Relaxed structures from a DFT study of the reaction NH3(g) → NH2* + H* (dissociative adsorption) at the two atoms of one dimer (bare Si and bare Si) on otherwise Cl-covered Si(001)-2×1

They can include metastable forms, forms that only their symmetry keeps from distorting, and reference structures, such as a clean host or a free molecule. Many lattices were held, and may come from another functional. Learned potentials proposed many of the starting structures, and made any amorphous part.

A slab (14 Cl, 35 H, 1 N and 112 Si atoms), relaxed in r2SCAN+rVV10 with the first 64 atoms held:
162
Lattice="15.3748 0 0 0 15.3748 0 0 0 25" pbc="T T F"
H 1.922 0.789 6
H 5.766 0.789 6
H 9.609 0.789 6
H 13.453 0.789 6
H 1.922 3.055 6
H 5.766 3.055 6
H 9.609 3.055 6
H 13.453 3.055 6
H 1.922 4.633 6
H 5.766 4.633 6
H 9.609 4.633 6
H 13.453 4.633 6
H 1.922 6.899 6
H 5.766 6.899 6
H 9.609 6.899 6
H 13.453 6.899 6
H 1.922 8.476 6
H 5.766 8.476 6
H 9.609 8.476 6
H 13.453 8.476 6
H 1.922 10.742 6
H 5.766 10.742 6
H 9.609 10.742 6
H 13.453 10.742 6
H 1.922 12.32 6
H 5.766 12.32 6
H 9.609 12.32 6
H 13.453 12.32 6
H 1.922 14.586 6
H 5.766 14.586 6
H 9.609 14.586 6
H 13.453 14.586 6
Si 1.922 1.922 6.968
Si 5.766 1.922 6.968
Si 9.609 1.922 6.968
Si 13.453 1.922 6.968
Si 1.922 5.766 6.968
Si 5.766 5.766 6.968
Si 9.609 5.766 6.968
Si 13.453 5.766 6.968
Si 1.922 9.609 6.968
Si 5.766 9.609 6.968
Si 9.609 9.609 6.968
Si 13.453 9.609 6.968
Si 1.922 13.453 6.968
Si 5.766 13.453 6.968
Si 9.609 13.453 6.968
Si 13.453 13.453 6.968
Si 0 1.922 8.327
Si 3.844 1.922 8.327
Si 7.687 1.922 8.327
Si 11.531 1.922 8.327
Si 0 5.766 8.327
Si 3.844 5.766 8.327
Si 7.687 5.766 8.327
Si 11.531 5.766 8.327
Si 0 9.609 8.327
Si 3.844 9.609 8.327
Si 7.687 9.609 8.327
Si 11.531 9.609 8.327
Si 0 13.453 8.327
Si 3.844 13.453 8.327
Si 7.687 13.453 8.327
Si 11.531 13.453 8.327
Si 3.876 0 9.682
Si 7.661 0 9.687
Si 11.559 0 9.684
Si 15.342 0 9.684
Si 3.883 3.846 9.686
Si 7.655 3.842 9.683
Si 11.559 3.841 9.677
Si 15.344 3.844 9.682
Si 3.879 7.687 9.682
Si 7.648 7.687 9.679
Si 11.551 7.687 9.679
Si 15.344 7.687 9.679
Si 3.884 11.529 9.686
Si 7.655 11.533 9.683
Si 11.559 11.533 9.677
Si 15.344 11.531 9.682
Si 1.922 0 10.958
Si 9.613 0 10.975
Si 1.926 3.843 10.956
Si 9.609 3.843 10.954
Si 1.923 7.687 10.954
Si 9.598 7.687 10.953
Si 1.926 11.531 10.955
Si 9.609 11.533 10.954
Si 5.767 0 11.116
Si 13.448 0 11.118
Si 13.448 3.841 11.11
Si 5.772 3.858 11.132
Si 5.763 7.687 11.124
Si 13.448 7.687 11.102
Si 5.772 11.516 11.132
Si 13.448 11.534 11.11
Si 1.925 1.922 12.277
Si 9.61 1.93 12.288
Si 1.929 5.765 12.275
Si 9.564 5.764 12.267
Si 1.928 9.608 12.274
Si 9.564 9.611 12.267
Si 9.61 13.445 12.289
Si 1.924 13.452 12.277
Si 5.769 1.924 12.51
Si 13.448 1.924 12.515
Si 5.796 5.78 12.541
Si 13.439 5.768 12.496
Si 5.796 9.594 12.541
Si 13.439 9.607 12.495
Si 5.769 13.45 12.51
Si 13.448 13.45 12.515
Si 0.084 5.756 13.736
Si 11.408 5.776 13.719
Si 0.085 9.617 13.736
Si 11.409 9.598 13.718
Si 0.092 1.92 13.755
Si 3.753 1.922 13.759
Si 7.778 1.933 13.767
Si 11.439 1.928 13.779
Si 3.754 5.772 13.763
Si 7.806 5.874 13.812
Si 7.806 9.501 13.813
Si 3.754 9.601 13.762
Si 7.778 13.441 13.768
Si 11.439 13.447 13.78
Si 0.092 13.453 13.755
Si 3.752 13.452 13.757
Si 10.614 7.688 14.847
Si 10.787 3.874 14.941
Si 0.681 7.687 14.933
Si 10.787 11.501 14.94
Si 0.712 -0.001 14.967
Si 3.131 -0.001 14.968
Si 8.389 0 14.969
Si 10.808 0.001 14.979
Si 0.713 3.844 14.96
Si 3.132 3.846 14.966
Si 8.368 3.886 14.952
Si 3.107 7.687 14.981
Si 0.714 11.529 14.96
Si 3.132 11.527 14.965
Si 8.368 11.489 14.953
Si 8.259 7.687 15.3
N 11.446 7.688 16.612
H 12.028 6.863 16.77
Cl 15.205 7.685 16.839
H 12.017 8.521 16.774
Cl 7.685 0.001 16.905
Cl 11.504 0.004 16.921
Cl 3.83 3.836 16.904
Cl 0.002 3.853 16.898
Cl 7.711 3.871 16.911
Cl 11.515 4.045 16.892
Cl 3.781 7.688 16.928
Cl 11.516 11.33 16.892
Cl 0.005 11.518 16.899
Cl 3.832 11.536 16.902
Cl 7.714 11.503 16.913
Cl 0.006 15.373 16.902
Cl 3.828 15.37 16.905
H 10.701 7.682 17.313

A slab (14 Cl, 35 H, 1 N and 112 Si atoms), relaxed in r2SCAN+rVV10 with the first 64 atoms held:
162
Lattice="15.3748 0 0 0 15.3748 0 0 0 25" pbc="T T F"
H 1.922 0.789 6
H 5.766 0.789 6
H 9.609 0.789 6
H 13.453 0.789 6
H 1.922 3.055 6
H 5.766 3.055 6
H 9.609 3.055 6
H 13.453 3.055 6
H 1.922 4.633 6
H 5.766 4.633 6
H 9.609 4.633 6
H 13.453 4.633 6
H 1.922 6.899 6
H 5.766 6.899 6
H 9.609 6.899 6
H 13.453 6.899 6
H 1.922 8.476 6
H 5.766 8.476 6
H 9.609 8.476 6
H 13.453 8.476 6
H 1.922 10.742 6
H 5.766 10.742 6
H 9.609 10.742 6
H 13.453 10.742 6
H 1.922 12.32 6
H 5.766 12.32 6
H 9.609 12.32 6
H 13.453 12.32 6
H 1.922 14.586 6
H 5.766 14.586 6
H 9.609 14.586 6
H 13.453 14.586 6
Si 1.922 1.922 6.968
Si 5.766 1.922 6.968
Si 9.609 1.922 6.968
Si 13.453 1.922 6.968
Si 1.922 5.766 6.968
Si 5.766 5.766 6.968
Si 9.609 5.766 6.968
Si 13.453 5.766 6.968
Si 1.922 9.609 6.968
Si 5.766 9.609 6.968
Si 9.609 9.609 6.968
Si 13.453 9.609 6.968
Si 1.922 13.453 6.968
Si 5.766 13.453 6.968
Si 9.609 13.453 6.968
Si 13.453 13.453 6.968
Si 0 1.922 8.327
Si 3.844 1.922 8.327
Si 7.687 1.922 8.327
Si 11.531 1.922 8.327
Si 0 5.766 8.327
Si 3.844 5.766 8.327
Si 7.687 5.766 8.327
Si 11.531 5.766 8.327
Si 0 9.609 8.327
Si 3.844 9.609 8.327
Si 7.687 9.609 8.327
Si 11.531 9.609 8.327
Si 0 13.453 8.327
Si 3.844 13.453 8.327
Si 7.687 13.453 8.327
Si 11.531 13.453 8.327
Si 3.875 0 9.682
Si 7.659 0 9.684
Si 11.56 0 9.684
Si 15.343 0 9.683
Si 3.875 3.844 9.683
Si 7.658 3.843 9.682
Si 11.561 3.843 9.682
Si 15.343 3.844 9.682
Si 3.873 7.687 9.682
Si 7.654 7.687 9.68
Si 11.561 7.687 9.682
Si 15.342 7.687 9.681
Si 3.875 11.531 9.683
Si 7.658 11.532 9.682
Si 11.562 11.531 9.682
Si 15.343 11.531 9.682
Si 1.922 0 10.959
Si 9.61 0 10.968
Si 1.921 3.844 10.959
Si 9.609 3.845 10.96
Si 1.92 7.688 10.958
Si 9.606 7.687 10.954
Si 1.921 11.531 10.958
Si 9.61 11.53 10.96
Si 5.766 0 11.116
Si 13.451 0 11.117
Si 5.768 3.847 11.116
Si 13.452 3.846 11.117
Si 5.764 7.687 11.114
Si 13.452 7.687 11.115
Si 5.768 11.528 11.116
Si 13.452 11.529 11.117
Si 1.92 1.922 12.279
Si 9.608 1.926 12.286
Si 1.918 5.766 12.279
Si 9.6 5.768 12.275
Si 1.918 9.609 12.279
Si 9.6 9.607 12.275
Si 9.609 13.449 12.286
Si 1.921 13.453 12.279
Si 5.766 1.923 12.51
Si 13.451 1.923 12.512
Si 5.772 5.768 12.514
Si 13.446 5.767 12.513
Si 5.772 9.606 12.513
Si 13.446 9.607 12.513
Si 5.766 13.452 12.51
Si 13.451 13.452 12.513
Si 0.092 1.922 13.761
Si 3.75 1.923 13.758
Si 7.777 1.926 13.766
Si 11.439 1.924 13.768
Si 0.089 5.768 13.761
Si 3.751 5.766 13.752
Si 7.786 5.79 13.768
Si 11.425 5.788 13.751
Si 0.089 9.607 13.761
Si 3.752 9.61 13.752
Si 7.786 9.584 13.767
Si 11.425 9.587 13.752
Si 7.777 13.449 13.765
Si 0.092 13.453 13.76
Si 3.751 13.453 13.758
Si 11.439 13.451 13.77
Si 0.712 0 14.972
Si 3.131 0.001 14.969
Si 8.396 0 14.971
Si 10.815 0 14.975
Si 0.712 3.845 14.97
Si 3.132 3.847 14.967
Si 8.394 3.858 14.964
Si 10.812 3.861 14.952
Si 0.716 7.688 14.975
Si 3.136 7.688 14.962
Si 8.425 7.687 15.01
Si 10.864 7.687 15.032
Si 0.713 11.53 14.969
Si 3.132 11.53 14.967
Si 8.393 11.516 14.963
Si 10.812 11.513 14.952
H 7.858 7.688 16.388
N 11.672 7.686 16.537
Cl 0.012 0 16.908
Cl 3.837 0.004 16.903
Cl 7.692 -0.001 16.906
Cl 11.513 0.004 16.912
Cl 0.013 3.843 16.908
Cl 3.84 3.848 16.899
Cl 7.714 3.893 16.911
Cl 11.513 3.92 16.901
Cl 0.034 7.688 16.919
Cl 3.872 7.691 16.887
Cl 0.012 11.533 16.906
Cl 3.839 11.533 16.9
Cl 7.709 11.484 16.909
Cl 11.51 11.453 16.902
H 11.748 6.847 17.094
H 11.742 8.524 17.097

A slab (14 Cl, 35 H, 1 N and 112 Si atoms), relaxed in r2SCAN+rVV10 with the first 64 atoms held:
162
Lattice="15.3748 0 0 0 15.3748 0 0 0 25" pbc="T T F"
H 1.922 0.789 6
H 5.766 0.789 6
H 9.609 0.789 6
H 13.453 0.789 6
H 1.922 3.055 6
H 5.766 3.055 6
H 9.609 3.055 6
H 13.453 3.055 6
H 1.922 4.633 6
H 5.766 4.633 6
H 9.609 4.633 6
H 13.453 4.633 6
H 1.922 6.899 6
H 5.766 6.899 6
H 9.609 6.899 6
H 13.453 6.899 6
H 1.922 8.476 6
H 5.766 8.476 6
H 9.609 8.476 6
H 13.453 8.476 6
H 1.922 10.742 6
H 5.766 10.742 6
H 9.609 10.742 6
H 13.453 10.742 6
H 1.922 12.32 6
H 5.766 12.32 6
H 9.609 12.32 6
H 13.453 12.32 6
H 1.922 14.586 6
H 5.766 14.586 6
H 9.609 14.586 6
H 13.453 14.586 6
Si 1.922 1.922 6.968
Si 5.766 1.922 6.968
Si 9.609 1.922 6.968
Si 13.453 1.922 6.968
Si 1.922 5.766 6.968
Si 5.766 5.766 6.968
Si 9.609 5.766 6.968
Si 13.453 5.766 6.968
Si 1.922 9.609 6.968
Si 5.766 9.609 6.968
Si 9.609 9.609 6.968
Si 13.453 9.609 6.968
Si 1.922 13.453 6.968
Si 5.766 13.453 6.968
Si 9.609 13.453 6.968
Si 13.453 13.453 6.968
Si 0 1.922 8.327
Si 3.844 1.922 8.327
Si 7.687 1.922 8.327
Si 11.531 1.922 8.327
Si 0 5.766 8.327
Si 3.844 5.766 8.327
Si 7.687 5.766 8.327
Si 11.531 5.766 8.327
Si 0 9.609 8.327
Si 3.844 9.609 8.327
Si 7.687 9.609 8.327
Si 11.531 9.609 8.327
Si 0 13.453 8.327
Si 3.844 13.453 8.327
Si 7.687 13.453 8.327
Si 11.531 13.453 8.327
Si 3.876 0 9.685
Si 7.659 0 9.685
Si 11.556 0 9.687
Si 15.342 0 9.681
Si 3.872 3.843 9.682
Si 7.659 3.841 9.677
Si 11.564 3.842 9.683
Si 15.333 3.846 9.687
Si 3.874 7.687 9.679
Si 7.666 7.687 9.679
Si 11.57 7.687 9.68
Si 15.339 7.687 9.682
Si 3.872 11.532 9.682
Si 7.658 11.534 9.677
Si 11.563 11.532 9.683
Si 15.333 11.529 9.687
Si 1.921 0 10.959
Si 9.604 0 10.976
Si 1.917 3.842 10.956
Si 9.61 3.841 10.953
Si 1.92 7.687 10.953
Si 9.619 7.687 10.953
Si 1.916 11.533 10.955
Si 9.608 11.533 10.954
Si 5.77 0 11.12
Si 13.451 0 11.115
Si 5.769 3.837 11.107
Si 13.445 3.86 11.134
Si 5.77 7.687 11.101
Si 13.455 7.687 11.124
Si 5.769 11.537 11.108
Si 13.444 11.515 11.135
Si 1.919 1.922 12.279
Si 9.607 1.93 12.29
Si 1.914 5.766 12.273
Si 9.653 5.762 12.264
Si 1.914 9.609 12.273
Si 9.651 9.612 12.266
Si 9.607 13.444 12.29
Si 1.918 13.452 12.279
Si 5.769 1.924 12.517
Si 13.448 1.924 12.51
Si 5.778 5.764 12.49
Si 13.422 5.784 12.544
Si 5.778 9.61 12.492
Si 13.421 9.591 12.544
Si 5.769 13.45 12.517
Si 13.447 13.451 12.51
Si 3.76 5.751 13.731
Si 7.807 5.773 13.712
Si 3.76 9.623 13.731
Si 7.806 9.601 13.717
Si 0.089 1.922 13.759
Si 3.75 1.92 13.757
Si 7.778 1.93 13.782
Si 11.439 1.933 13.767
Si 0.091 5.775 13.766
Si 11.408 5.878 13.813
Si 11.407 9.497 13.814
Si 0.091 9.599 13.765
Si 7.778 13.445 13.782
Si 11.439 13.442 13.768
Si 0.088 13.452 13.759
Si 3.749 13.453 13.757
Si 8.586 7.686 14.842
Si 8.435 3.877 14.94
Si 10.853 3.887 14.949
Si 3.175 7.687 14.92
Si 8.435 11.499 14.944
Si 10.854 11.488 14.949
Si 0.708 -0.001 14.97
Si 3.126 -0.001 14.969
Si 8.407 0 14.979
Si 10.825 0 14.97
Si 0.708 3.847 14.968
Si 3.127 3.844 14.962
Si 0.748 7.687 14.986
Si 0.708 11.527 14.967
Si 3.127 11.529 14.962
Si 10.942 7.687 15.305
H 6.668 7.697 16.476
N 7.691 7.672 16.557
Cl 4.07 7.687 16.815
Cl 0.011 0 16.908
Cl 7.712 0 16.921
Cl 11.525 0.002 16.907
Cl 0.015 3.84 16.907
Cl 3.837 3.856 16.899
Cl 11.505 3.869 16.91
Cl 7.723 4.058 16.899
Cl 0.081 7.685 16.934
Cl 7.725 11.322 16.901
Cl 0.014 11.531 16.906
Cl 3.836 11.514 16.9
Cl 11.511 11.503 16.908
Cl 3.831 15.371 16.905
H 7.932 6.822 17.074
H 7.972 8.482 17.114

A slab (14 Cl, 35 H, 1 N and 112 Si atoms), relaxed in r2SCAN+rVV10 with the first 64 atoms held:
162
Lattice="15.3748 0 0 0 15.3748 0 0 0 25" pbc="T T F"
H 1.922 0.789 6
H 5.766 0.789 6
H 9.609 0.789 6
H 13.453 0.789 6
H 1.922 3.055 6
H 5.766 3.055 6
H 9.609 3.055 6
H 13.453 3.055 6
H 1.922 4.633 6
H 5.766 4.633 6
H 9.609 4.633 6
H 13.453 4.633 6
H 1.922 6.899 6
H 5.766 6.899 6
H 9.609 6.899 6
H 13.453 6.899 6
H 1.922 8.476 6
H 5.766 8.476 6
H 9.609 8.476 6
H 13.453 8.476 6
H 1.922 10.742 6
H 5.766 10.742 6
H 9.609 10.742 6
H 13.453 10.742 6
H 1.922 12.32 6
H 5.766 12.32 6
H 9.609 12.32 6
H 13.453 12.32 6
H 1.922 14.586 6
H 5.766 14.586 6
H 9.609 14.586 6
H 13.453 14.586 6
Si 1.922 1.922 6.968
Si 5.766 1.922 6.968
Si 9.609 1.922 6.968
Si 13.453 1.922 6.968
Si 1.922 5.766 6.968
Si 5.766 5.766 6.968
Si 9.609 5.766 6.968
Si 13.453 5.766 6.968
Si 1.922 9.609 6.968
Si 5.766 9.609 6.968
Si 9.609 9.609 6.968
Si 13.453 9.609 6.968
Si 1.922 13.453 6.968
Si 5.766 13.453 6.968
Si 9.609 13.453 6.968
Si 13.453 13.453 6.968
Si 0 1.922 8.327
Si 3.844 1.922 8.327
Si 7.687 1.922 8.327
Si 11.531 1.922 8.327
Si 0 5.766 8.327
Si 3.844 5.766 8.327
Si 7.687 5.766 8.327
Si 11.531 5.766 8.327
Si 0 9.609 8.327
Si 3.844 9.609 8.327
Si 7.687 9.609 8.327
Si 11.531 9.609 8.327
Si 0 13.453 8.327
Si 3.844 13.453 8.327
Si 7.687 13.453 8.327
Si 11.531 13.453 8.327
Si 3.876 0 9.681
Si 7.662 0 9.687
Si 11.559 0 9.685
Si 15.342 0 9.685
Si 3.886 3.846 9.687
Si 7.656 3.842 9.683
Si 11.559 3.841 9.677
Si 15.345 3.843 9.682
Si 3.879 7.687 9.682
Si 7.648 7.687 9.68
Si 11.551 7.687 9.679
Si 15.344 7.687 9.679
Si 3.885 11.529 9.687
Si 7.654 11.533 9.682
Si 11.559 11.534 9.677
Si 15.345 11.532 9.681
Si 1.923 0 10.959
Si 9.614 0 10.976
Si 1.927 3.842 10.955
Si 9.611 3.842 10.955
Si 1.923 7.687 10.953
Si 9.599 7.687 10.954
Si 1.927 11.532 10.955
Si 9.609 11.534 10.952
Si 5.767 0 11.116
Si 13.448 0 11.119
Si 13.448 3.838 11.108
Si 5.774 3.86 11.134
Si 5.763 7.687 11.124
Si 13.448 7.686 11.101
Si 5.773 11.514 11.134
Si 13.449 11.536 11.107
Si 1.925 1.922 12.278
Si 9.611 1.93 12.289
Si 1.931 5.765 12.273
Si 9.568 5.763 12.268
Si 1.929 9.608 12.273
Si 9.562 9.613 12.263
Si 9.611 13.444 12.29
Si 1.925 13.452 12.278
Si 5.77 1.924 12.51
Si 13.448 1.924 12.516
Si 5.798 5.783 12.544
Si 13.44 5.765 12.493
Si 5.797 9.591 12.544
Si 13.44 9.609 12.489
Si 5.77 13.45 12.51
Si 13.448 13.45 12.516
Si 0.085 5.752 13.731
Si 11.414 5.772 13.721
Si 0.083 9.62 13.732
Si 11.41 9.6 13.709
Si 0.093 1.92 13.756
Si 3.754 1.922 13.758
Si 7.779 1.932 13.768
Si 11.439 1.928 13.782
Si 3.754 5.774 13.765
Si 7.812 5.877 13.814
Si 7.81 9.495 13.814
Si 3.753 9.6 13.764
Si 7.779 13.44 13.768
Si 11.44 13.443 13.783
Si 0.092 13.454 13.755
Si 3.754 13.451 13.759
Si 10.63 7.689 14.842
Si 8.366 3.885 14.95
Si 10.784 3.872 14.946
Si 0.675 7.686 14.921
Si 8.365 11.486 14.95
Si 10.783 11.495 14.94
Si 0.715 -0.001 14.968
Si 3.133 -0.001 14.969
Si 8.391 -0.001 14.97
Si 10.81 -0.001 14.979
Si 0.715 3.844 14.961
Si 3.133 3.846 14.966
Si 3.101 7.686 14.984
Si 0.713 11.53 14.96
Si 3.132 11.526 14.967
Si 8.274 7.686 15.307
H 12.548 7.663 16.479
N 11.527 7.722 16.557
Cl 15.163 7.685 16.821
Cl 0.011 0 16.904
Cl 11.506 0 16.92
Cl 3.828 3.839 16.905
Cl 0.006 3.857 16.9
Cl 7.706 3.868 16.908
Cl 11.491 4.042 16.903
Cl 3.767 7.687 16.933
Cl 11.493 11.304 16.9
Cl 0.003 11.518 16.898
Cl 3.824 11.527 16.906
Cl 7.709 11.504 16.909
Cl 3.831 15.371 16.905
Cl 7.695 15.372 16.908
H 11.312 8.595 17.047
H 11.219 6.939 17.139
